Relaxed structures from a DFT study of La on Zr's site at the I2 stacking fault on (0001) in Zr (P63/mmc)

They can include metastable forms and reference structures, such as a clean host or a free molecule. Learned potentials proposed many of the starting structures, and made any amorphous part.

A guest at one site (LaZr119), relaxed in r2SCAN:
120
Lattice="9.7341 -5.62 0 0 11.24 0 -1.6224 -0.9367 25.819" pbc="T T T"
Zr 4.867 -0.954 2.548
Zr 8.125 -0.929 2.547
Zr 3.259 1.881 2.549
Zr 6.473 1.88 2.548
Zr 1.607 4.692 2.548
Zr 4.865 4.666 2.548
Zr 3.258 7.501 2.547
Zr 6.473 -3.739 2.55
Zr 1.603 -0.928 2.552
Zr -0.002 1.852 2.552
Zr 8.129 4.693 2.551
Zr -0.002 7.475 2.55
Zr 4.863 -2.809 5.149
Zr 8.103 -2.805 5.103
Zr 3.253 0.004 5.103
Zr 6.489 -0.001 5.1
Zr 1.63 2.815 5.103
Zr 4.868 2.81 5.148
Zr 8.109 2.801 5.103
Zr -0.002 5.616 5.149
Zr 3.243 5.62 5.1
Zr 6.48 5.622 5.103
Zr 1.622 8.42 5.103
Zr -0.001 -0.001 5.159
Zr 6.525 -3.774 7.716
Zr 1.712 -0.994 7.657
Zr 4.873 -0.908 7.705
Zr 8.073 -0.945 7.705
Zr 3.198 1.846 7.716
Zr 6.505 1.845 7.705
Zr -0.005 1.98 7.657
Zr 8.014 4.627 7.659
Zr 1.65 4.675 7.705
Zr 4.85 4.711 7.705
Zr -0.006 7.538 7.716
Zr 3.219 7.464 7.705
La -0.006 -0.004 10.249
Zr 4.867 -2.816 10.274
Zr 8.071 -2.762 10.319
Zr 3.3 0 10.321
Zr 6.484 -0.003 10.318
Zr 4.857 2.804 10.274
Zr 8.078 2.751 10.321
Zr 1.65 2.858 10.321
Zr -0.005 5.623 10.274
Zr 3.239 5.617 10.318
Zr 6.422 5.62 10.321
Zr 1.644 8.371 10.319
Zr 3.243 -1.865 12.885
Zr 6.483 -1.873 12.907
Zr 8.124 0.93 12.906
Zr 4.877 0.951 12.906
Zr 0.006 3.741 12.885
Zr 3.262 3.748 12.906
Zr 6.501 3.753 12.887
Zr 1.619 6.551 12.907
Zr 4.868 6.571 12.906
Zr 8.089 -4.664 12.96
Zr 1.655 0.956 12.961
Zr 0.005 9.338 12.96
Zr 6.484 -3.739 15.509
Zr 1.63 -0.936 15.491
Zr 4.868 -0.929 15.486
Zr 8.115 -0.939 15.486
Zr 0.005 1.879 15.491
Zr 3.262 1.883 15.507
Zr 6.501 1.876 15.487
Zr 1.63 4.68 15.486
Zr 4.875 4.692 15.487
Zr 8.117 4.686 15.491
Zr 0.004 7.485 15.509
Zr 3.244 7.498 15.486
Zr 8.113 -4.684 18.083
Zr 3.247 -1.875 18.069
Zr 6.491 -1.869 18.077
Zr 1.626 0.939 18.081
Zr 4.869 0.939 18.078
Zr 8.111 0.932 18.079
Zr -0.001 3.749 18.069
Zr 3.248 3.748 18.078
Zr 6.492 3.748 18.068
Zr 1.627 6.556 18.077
Zr 4.863 6.558 18.079
Zr 0 9.369 18.083
Zr 6.49 -3.745 20.648
Zr 1.624 -0.936 20.645
Zr 4.868 -0.936 20.642
Zr 8.114 -0.937 20.647
Zr 0.002 1.874 20.645
Zr 6.491 1.875 20.643
Zr 1.624 4.684 20.642
Zr 4.87 4.684 20.643
Zr 8.112 4.683 20.65
Zr 0.002 7.493 20.648
Zr 3.246 7.495 20.647
Zr 3.247 1.874 20.653
Zr 8.111 -4.679 23.221
Zr 3.244 -1.869 23.219
Zr 6.484 -1.876 23.221
Zr 1.617 0.933 23.222
Zr 4.871 0.934 23.221
Zr 8.111 0.942 23.221
Zr 0.004 3.744 23.219
Zr 6.483 3.743 23.22
Zr 3.244 3.752 23.221
Zr 1.617 6.554 23.221
Zr 4.871 6.553 23.221
Zr 0.004 9.364 23.221
Zr 6.49 -3.747 25.797
Zr 1.623 -0.938 25.798
Zr 4.867 -0.936 25.795
Zr 8.113 -0.936 25.786
Zr 0 1.874 25.798
Zr 3.246 1.874 25.787
Zr 6.49 1.874 25.797
Zr 1.623 4.683 25.795
Zr 4.868 4.684 25.797
Zr 8.113 4.684 25.787
Zr 0 7.494 25.797
Zr 3.246 7.494 25.786

A guest at one site (LaZr119), relaxed in r2SCAN:
120
Lattice="9.7341 -5.62 0 0 11.24 0 -1.6224 -0.9367 25.819" pbc="T T T"
Zr 6.487 -3.748 2.531
Zr 1.613 -0.943 2.53
Zr 4.874 -0.942 2.53
Zr -0.01 1.869 2.53
Zr 6.496 1.869 2.53
Zr 1.621 4.692 2.53
Zr 4.866 4.691 2.53
Zr -0.003 7.492 2.531
Zr 8.112 -0.939 2.565
Zr 3.242 1.872 2.573
Zr 8.109 4.682 2.565
Zr 3.242 7.495 2.565
Zr 4.885 -2.813 5.117
Zr 8.098 -2.828 5.117
Zr 3.244 -0.091 5.07
Zr 0.027 0.016 5.12
Zr 6.46 0.015 5.12
Zr 8.121 2.794 5.117
Zr 1.543 2.855 5.07
Zr 4.942 2.853 5.071
Zr 0.006 5.637 5.117
Zr 3.243 5.587 5.12
Zr 6.48 5.636 5.117
Zr 1.6 8.427 5.117
Zr 6.483 -3.751 7.724
Zr 1.602 -1.002 7.726
Zr 4.878 -1.002 7.726
Zr 8.104 -0.939 7.7
Zr -0.066 1.888 7.726
La 3.238 1.869 7.693
Zr 6.544 1.888 7.726
Zr 1.571 4.725 7.726
Zr 4.907 4.723 7.726
Zr 8.109 4.682 7.701
Zr -0.006 7.49 7.724
Zr 3.238 7.488 7.7
Zr 4.857 -2.825 10.316
Zr 8.098 -2.806 10.315
Zr -0.005 -0.003 10.314
Zr 6.483 -0.002 10.313
Zr 8.114 2.815 10.315
Zr -0.019 5.619 10.316
Zr 3.239 5.615 10.313
Zr 6.495 5.62 10.315
Zr 1.619 8.416 10.315
Zr 3.24 -0.043 10.383
Zr 1.583 2.828 10.383
Zr 4.894 2.826 10.384
Zr 8.122 -4.675 12.902
Zr 3.25 -1.885 12.923
Zr 6.488 -1.868 12.899
Zr 1.626 0.939 12.908
Zr 4.874 0.939 12.91
Zr 8.112 0.945 12.901
Zr -0.008 3.757 12.923
Zr 3.25 3.751 12.91
Zr 6.508 3.757 12.919
Zr 1.627 6.552 12.899
Zr 4.874 6.553 12.901
Zr 0.012 9.372 12.902
Zr 6.496 -3.74 15.483
Zr 1.629 -0.932 15.493
Zr 4.876 -0.936 15.493
Zr 8.108 -0.93 15.49
Zr 0.007 1.877 15.493
Zr 3.249 1.876 15.492
Zr 6.498 1.881 15.493
Zr 1.627 4.691 15.493
Zr 4.878 4.687 15.493
Zr 8.124 4.69 15.49
Zr 0.009 7.496 15.483
Zr 3.249 7.487 15.49
Zr 8.112 -4.681 18.071
Zr 3.247 -1.873 18.073
Zr 6.492 -1.874 18.075
Zr 1.623 0.937 18.076
Zr 4.87 0.937 18.071
Zr 8.115 0.939 18.071
Zr 0.002 3.748 18.073
Zr 3.247 3.749 18.071
Zr 6.492 3.748 18.078
Zr 1.623 6.559 18.075
Zr 4.87 6.559 18.071
Zr 0.002 9.366 18.071
Zr 6.49 -3.751 20.64
Zr 1.624 -0.942 20.641
Zr 4.864 -0.933 20.64
Zr 8.117 -0.933 20.64
Zr -0.004 1.877 20.641
Zr 3.25 1.876 20.64
Zr 6.49 1.87 20.641
Zr 1.624 4.679 20.64
Zr 4.864 4.686 20.641
Zr 8.118 4.687 20.641
Zr -0.003 7.496 20.64
Zr 3.25 7.496 20.64
Zr 8.111 -4.683 23.219
Zr 3.244 -1.873 23.219
Zr 6.489 -1.873 23.207
Zr 1.621 0.936 23.209
Zr 4.866 0.937 23.218
Zr 8.111 0.936 23.218
Zr 0 3.747 23.219
Zr 3.245 3.745 23.218
Zr 6.49 3.747 23.209
Zr 1.622 6.557 23.207
Zr 4.866 6.556 23.218
Zr 0 9.366 23.219
Zr 6.487 -3.733 25.786
Zr 1.623 -0.92 25.79
Zr 4.88 -0.943 25.785
Zr 8.1 -0.943 25.787
Zr 0.015 1.866 25.79
Zr 3.23 1.865 25.79
Zr 6.491 1.888 25.786
Zr 1.624 4.698 25.785
Zr 4.88 4.677 25.786
Zr 8.101 4.677 25.785
Zr 0.011 7.484 25.786
Zr 3.233 7.486 25.787

A guest at one site (LaZr119), relaxed in r2SCAN:
120
Lattice="9.7341 -5.62 0 0 11.24 0 -1.6224 -0.9367 25.819" pbc="T T T"
Zr 6.488 -3.748 2.554
Zr 1.609 -1.003 2.557
Zr 4.878 -1.002 2.557
Zr 8.1 -0.933 2.557
Zr -0.064 1.895 2.557
La 3.242 1.872 2.563
Zr 6.552 1.894 2.557
Zr 1.572 4.725 2.557
Zr 4.916 4.727 2.557
Zr 8.119 4.688 2.558
Zr -0.002 7.493 2.554
Zr 3.242 7.481 2.557
Zr 4.872 -2.827 5.14
Zr 8.092 -2.811 5.142
Zr 0.02 0.011 5.142
Zr 6.465 0.011 5.142
Zr 8.127 2.81 5.142
Zr -0.012 5.633 5.14
Zr 3.242 5.594 5.142
Zr 6.497 5.633 5.142
Zr 1.612 8.414 5.142
Zr 3.242 -0.083 5.192
Zr 1.549 2.85 5.192
Zr 4.934 2.849 5.19
Zr 6.482 -3.751 7.74
Zr 1.606 -0.946 7.738
Zr 4.869 -0.947 7.739
Zr 8.107 -0.941 7.722
Zr -0.016 1.864 7.738
Zr 3.239 1.87 7.702
Zr 6.49 1.864 7.738
Zr 1.615 4.69 7.739
Zr 4.86 4.688 7.738
Zr 8.104 4.679 7.722
Zr -0.007 7.489 7.74
Zr 3.239 7.491 7.722
Zr 4.858 -2.816 10.315
Zr 8.103 -2.811 10.314
Zr -0.009 -0.005 10.319
Zr 3.237 0.005 10.309
Zr 6.485 -0.006 10.319
Zr 1.623 2.801 10.309
Zr 4.852 2.801 10.31
Zr 8.104 2.809 10.314
Zr -0.01 5.616 10.315
Zr 3.237 5.619 10.319
Zr 6.485 5.614 10.314
Zr 1.617 8.422 10.314
Zr 8.118 -4.679 12.899
Zr 3.251 -1.869 12.896
Zr 6.496 -1.87 12.902
Zr 1.631 0.942 12.901
Zr 4.872 0.941 12.899
Zr 8.118 0.942 12.9
Zr 3.251 3.749 12.899
Zr 0.007 3.75 12.896
Zr 6.495 3.75 12.899
Zr 1.629 6.561 12.902
Zr 4.875 6.56 12.9
Zr 0.007 9.37 12.899
Zr 6.496 -3.747 15.483
Zr 1.63 -0.937 15.481
Zr 4.869 -0.931 15.481
Zr 8.123 -0.931 15.481
Zr 0.003 1.88 15.481
Zr 3.255 1.88 15.482
Zr 6.496 1.872 15.481
Zr 1.628 4.682 15.481
Zr 4.869 4.689 15.481
Zr 8.122 4.689 15.48
Zr 0.003 7.5 15.483
Zr 3.255 7.5 15.481
Zr 8.115 -4.68 18.067
Zr 3.247 -1.871 18.066
Zr 6.492 -1.871 18.058
Zr 1.624 0.938 18.058
Zr 4.87 0.938 18.066
Zr 8.115 0.938 18.066
Zr 0.003 3.747 18.066
Zr 3.247 3.748 18.066
Zr 6.492 3.748 18.056
Zr 1.625 6.558 18.058
Zr 4.87 6.558 18.066
Zr 0.004 9.368 18.067
Zr 6.49 -3.736 20.632
Zr 1.624 -0.921 20.635
Zr 4.878 -0.94 20.629
Zr 8.105 -0.939 20.631
Zr 0.014 1.867 20.635
Zr 3.234 1.867 20.634
Zr 6.492 1.884 20.631
Zr 1.625 4.695 20.629
Zr 4.878 4.68 20.631
Zr 8.105 4.679 20.628
Zr 0.01 7.488 20.632
Zr 3.239 7.489 20.631
Zr 8.104 -4.687 23.197
Zr 3.252 -1.879 23.197
Zr 6.491 -1.874 23.221
Zr 1.623 0.937 23.234
Zr 4.874 0.933 23.198
Zr 8.111 0.936 23.197
Zr 6.489 3.746 23.22
Zr -0.001 3.756 23.197
Zr 3.246 3.755 23.198
Zr 1.622 6.558 23.221
Zr 4.866 6.556 23.197
Zr -0.007 9.362 23.197
Zr 1.623 -1.014 25.737
Zr -0.066 1.912 25.737
Zr 3.312 1.912 25.739
Zr 6.476 -3.748 25.783
Zr -1.601 -0.924 25.786
Zr 4.847 -0.924 25.785
Zr 8.107 -0.923 25.784
Zr 6.504 1.873 25.783
Zr 1.623 4.66 25.785
Zr 4.874 4.696 25.783
Zr -0.008 7.483 25.783
Zr 3.254 7.483 25.784

A guest at one site (LaZr119), relaxed in r2SCAN:
120
Lattice="9.7341 -5.62 0 0 11.24 0 -1.6224 -0.9367 25.819" pbc="T T T"
Zr 6.508 -3.76 2.57
Zr 1.689 -0.978 2.618
Zr 4.88 -0.936 2.571
Zr 8.101 -0.925 2.57
Zr 3.221 1.86 2.569
Zr 6.481 1.858 2.571
Zr -0.002 1.951 2.618
Zr 8.041 4.642 2.616
Zr 1.629 4.694 2.571
Zr 4.85 4.683 2.571
Zr -0.002 7.516 2.57
Zr 3.249 7.478 2.57
Zr 4.862 -2.811 5.129
Zr -0.003 -0.002 5.116
Zr 4.866 2.809 5.128
Zr -0.003 5.616 5.129
Zr 8.101 -2.805 5.154
Zr 3.251 0.003 5.154
Zr 6.487 -0.001 5.154
Zr 1.628 2.814 5.154
Zr 8.108 2.799 5.154
Zr 3.242 5.619 5.154
Zr 6.478 5.622 5.154
Zr 1.621 8.418 5.154
Zr 6.471 -3.745 7.73
Zr 4.862 -0.953 7.728
Zr 1.6 -0.932 7.723
Zr 8.114 -0.933 7.728
Zr -0.007 1.852 7.723
Zr 3.249 1.876 7.73
Zr 6.471 1.875 7.728
Zr 1.606 4.687 7.728
Zr 4.859 4.666 7.728
Zr 8.121 4.688 7.724
Zr -0.008 7.476 7.73
Zr 3.249 7.494 7.728
Zr 4.862 -2.815 10.316
Zr 8.107 -2.814 10.306
Zr -0.006 -0.003 10.316
Zr 3.238 -0.006 10.307
Zr 6.483 -0.004 10.307
Zr 1.614 2.807 10.307
Zr 4.859 2.806 10.317
Zr 8.103 2.807 10.307
Zr -0.007 5.618 10.316
Zr 3.238 5.616 10.307
Zr 6.483 5.614 10.307
Zr 1.616 8.428 10.306
Zr 8.117 -4.676 12.893
Zr 3.25 -1.868 12.893
Zr 6.496 -1.869 12.894
Zr 1.63 0.941 12.893
Zr 4.876 0.938 12.895
Zr 8.117 0.944 12.894
Zr 0.007 3.748 12.893
Zr 3.25 3.753 12.895
Zr 6.497 3.751 12.895
Zr 1.63 6.56 12.894
Zr 4.876 6.558 12.894
Zr 0.009 9.368 12.893
Zr 6.498 -3.743 15.477
Zr 1.629 -0.934 15.477
Zr 4.874 -0.933 15.477
Zr 8.118 -0.932 15.471
Zr 0.006 1.878 15.477
Zr 3.252 1.877 15.472
Zr 6.496 1.878 15.478
Zr 1.629 4.687 15.477
Zr 4.875 4.687 15.478
Zr 8.12 4.688 15.472
Zr 0.007 7.499 15.477
Zr 3.252 7.497 15.471
Zr 8.114 -4.696 18.062
Zr 3.248 -1.881 18.058
Zr 6.501 -1.866 18.058
Zr 1.634 0.943 18.055
Zr 4.861 0.943 18.058
Zr 8.115 0.928 18.057
Zr 3.247 3.739 18.058
Zr -0.005 3.754 18.058
Zr 6.505 3.756 18.062
Zr 1.634 6.563 18.058
Zr 4.861 6.564 18.057
Zr -0.01 9.375 18.062
Zr 6.484 -3.74 20.617
Zr 1.632 -0.932 20.617
Zr 4.87 -0.936 20.616
Zr 8.114 -0.937 20.642
Zr 0.009 1.879 20.617
Zr 3.247 1.875 20.642
Zr 6.49 1.866 20.618
Zr 1.625 4.685 20.616
Zr 4.861 4.688 20.618
Zr 0.003 7.485 20.617
Zr 3.245 7.495 20.642
Zr 8.113 4.684 20.656
Zr 8.112 -4.603 23.16
Zr 3.259 -1.871 23.206
Zr 6.48 -1.862 23.208
Zr 1.6 0.924 23.209
Zr 4.861 0.923 23.207
Zr 8.111 0.962 23.209
Zr 3.23 3.748 23.207
Zr 6.421 3.707 23.162
Zr 0.009 3.758 23.206
Zr 1.627 6.543 23.208
Zr 4.889 6.544 23.209
Zr 0.07 9.327 23.16
Zr 3.254 -3.751 25.796
Zr 6.477 -3.683 25.797
Zr 1.684 -0.959 25.797
La -1.62 -0.936 25.795
Zr 4.867 -0.936 25.797
Zr 6.439 1.829 25.797
Zr 0.012 1.938 25.797
Zr 3.236 1.868 25.796
Zr -1.622 4.694 25.796
Zr 1.622 4.683 25.797
Zr 4.804 4.662 25.797
Zr 0.049 7.451 25.797
